Relaxed point defects in ScVO4 (I41/a)

Each is one defect in a periodic cell, named by the atoms that it adds and removes. Nearby atoms may have rearranged, and its site needn't be the most stable one. Unless it was free, the lattice is the bulk crystal's, which may come from another functional.

Li in place of one V atom (LiO64Sc16V15, charge -3, atomic moments summing to 0.8 μB), loosely relaxed in HSE06:
96
Lattice="-9.7023 0 0 0 -9.7023 0 -4.8512 -4.8512 10.6206" pbc="T T T"
O -6.076 -6.856 0.441
O -1.229 -6.831 0.424
O -5.991 -2.024 0.447
O -8.473 -0.43 0.445
O -3.633 -0.438 0.445
O -8.62 -5.276 0.499
O -3.775 -5.306 0.467
O -1.1 -1.967 0.541
Sc -9.707 -8.485 1.291
Sc -4.856 -8.506 1.339
V -7.348 -6.111 1.331
V -2.464 -6.01 1.312
V -7.257 -1.274 1.329
Sc -9.725 -3.624 1.38
Sc -4.851 -3.647 1.359
V -2.379 -1.171 1.366
O -1.676 -4.717 2.134
O -6.484 -9.734 2.228
O -1.661 -9.553 2.185
O -8.054 -7.409 2.185
O -3.215 -7.258 2.22
O -6.52 -4.87 2.196
O -8.054 -2.56 2.158
O -3.211 -2.415 2.237
O -8.949 -9.718 3.05
O -10.462 -7.264 3.04
O -4.07 -9.616 3.085
O -5.648 -7.381 3.082
O -4.072 -4.747 3.081
O -5.657 -2.531 3.082
O -8.968 -4.927 3.217
O -10.45 -2.366 3.215
V -4.853 -10.922 3.888
V -4.882 -6.063 3.888
Sc -7.332 -3.753 4.012
Sc -2.398 -3.543 3.997
Sc -7.35 -8.61 4.075
Sc -2.369 -8.364 4.069
V -9.652 -10.799 4.164
V -9.768 -6.19 4.164
O -3.621 -11.648 4.83
O -6.073 -10.201 4.826
O -3.657 -6.782 4.825
O -6.108 -5.345 4.816
O -11.037 -10.055 4.864
O -8.408 -6.953 4.9
O -10.965 -5.061 4.86
O -8.466 -2.23 4.88
O -8.471 -9.581 5.53
O -10.963 -7.406 5.519
O -3.61 -9.21 5.786
O -6.117 -7.776 5.801
O -8.393 -4.541 5.81
O -3.586 -4.352 5.766
O -6.136 -2.921 5.765
O -11.028 -2.761 5.798
Sc -7.38 -10.921 6.527
Li -9.636 -8.373 6.54
Sc -12.046 -6.059 6.517
V -9.705 -3.651 6.533
Sc -12.195 -10.91 6.616
V -4.859 -3.633 6.649
V -4.846 -8.465 6.708
Sc -7.288 -6.165 6.753
O -8.979 -12.133 7.487
O -4.124 -12.029 7.513
O -10.59 -9.906 7.535
O -5.634 -9.776 7.512
O -3.973 -7.189 7.497
O -10.42 -4.879 7.471
O -5.581 -4.917 7.521
O -8.647 -7.231 7.744
O -8.13 -9.82 8.375
O -12.86 -9.729 8.391
O -11.272 -7.218 8.378
O -6.3 -7.222 8.435
O -11.402 -12.134 8.481
O -6.531 -12.091 8.453
O -12.86 -4.872 8.453
O -7.99 -4.853 8.477
V -7.393 -8.444 9.126
Sc -9.578 -6.143 9.204
Sc -9.749 -10.945 9.269
Sc -4.916 -10.88 9.285
V -12.09 -8.436 9.251
Sc -4.797 -6.054 9.268
V -12.127 -13.36 9.395
V -7.261 -13.319 9.377
O -10.87 -9.258 10.135
O -6.137 -9.242 10.058
O -13.369 -7.709 10.138
O -10.814 -14.139 10.2
O -5.952 -14.127 10.189
O -8.58 -12.552 10.198
O -13.448 -12.529 10.196
O -8.487 -7.746 10.234

Li in place of one V atom (LiO64Sc16V15, charge -4), relaxed in HSE06:
96
Lattice="-9.7023 0 0 0 -9.7023 0 -4.8512 -4.8512 10.6206" pbc="T T T"
O -6.098 -6.849 0.438
O -1.248 -6.835 0.424
O -8.454 -0.445 0.426
O -3.604 -0.428 0.439
O -8.635 -5.295 0.53
O -3.79 -5.292 0.471
O -5.911 -1.986 0.472
O -1.064 -1.983 0.53
Sc -9.702 -8.491 1.273
Sc -4.851 -8.49 1.328
V -2.468 -5.985 1.303
Sc -9.701 -3.64 1.323
V -7.233 -1.293 1.304
V -7.355 -6.108 1.351
Sc -4.85 -3.638 1.381
V -2.345 -1.169 1.35
O -1.654 -4.703 2.122
O -8.046 -2.576 2.122
O -6.491 -9.737 2.215
O -1.653 -9.551 2.184
O -8.049 -7.43 2.183
O -3.21 -7.243 2.216
O -6.505 -4.887 2.229
O -3.194 -2.389 2.23
O -8.955 -9.718 3.052
O -4.065 -9.592 3.08
O -5.638 -7.385 3.08
O -10.449 -7.262 3.051
O -4.05 -4.732 3.078
O -5.651 -2.543 3.078
O -8.952 -4.951 3.233
O -10.449 -2.327 3.234
V -4.845 -10.915 3.873
V -4.857 -6.063 3.872
Sc -7.33 -3.774 4.027
Sc -2.37 -3.501 4.028
Sc -7.338 -8.633 4.062
Sc -2.364 -8.346 4.061
V -9.658 -10.768 4.197
V -9.746 -6.211 4.195
O -3.632 -11.62 4.83
O -6.089 -10.218 4.791
O -3.612 -6.76 4.791
O -6.068 -5.358 4.83
O -11.037 -10.003 4.896
O -8.367 -6.975 4.895
O -10.907 -5.006 4.881
O -8.493 -2.268 4.88
O -8.48 -9.607 5.519
O -10.924 -7.371 5.518
O -3.645 -9.181 5.807
O -6.059 -7.799 5.809
O -8.353 -4.565 5.818
O -3.561 -4.346 5.758
O -6.137 -2.931 5.756
O -11.048 -2.71 5.817
Sc -7.386 -10.957 6.525
Sc -12.017 -6.022 6.525
V -9.702 -3.639 6.481
Li -9.703 -8.494 6.636
V -4.851 -3.639 6.637
Sc -12.171 -10.806 6.748
Sc -7.234 -6.174 6.749
V -4.851 -8.49 6.795
O -9.011 -12.132 7.464
O -4.144 -12.053 7.517
O -5.78 -9.84 7.455
O -3.921 -7.141 7.455
O -5.558 -4.928 7.517
O -10.394 -4.846 7.466
O -10.822 -9.712 7.756
O -8.582 -7.268 7.758
O -6.57 -12.124 8.444
O -8.188 -9.825 8.38
O -13.187 -9.695 8.39
O -6.217 -7.285 8.391
O -11.215 -7.154 8.38
O -12.833 -4.858 8.446
O -11.43 -12.103 8.482
O -7.973 -4.878 8.483
V -11.978 -8.534 9.076
V -7.424 -8.446 9.077
Sc -9.845 -10.855 9.214
Sc -4.988 -10.861 9.244
Sc -9.558 -6.125 9.215
Sc -4.713 -6.12 9.245
V -12.128 -13.347 9.401
V -7.276 -13.336 9.402
O -6.16 -9.238 10.04
O -13.241 -7.743 10.039
O -10.806 -14.128 10.196
O -5.946 -14.141 10.197
O -8.599 -12.554 10.194
O -13.458 -12.542 10.196
O -10.928 -9.235 10.222
O -8.471 -7.742 10.225
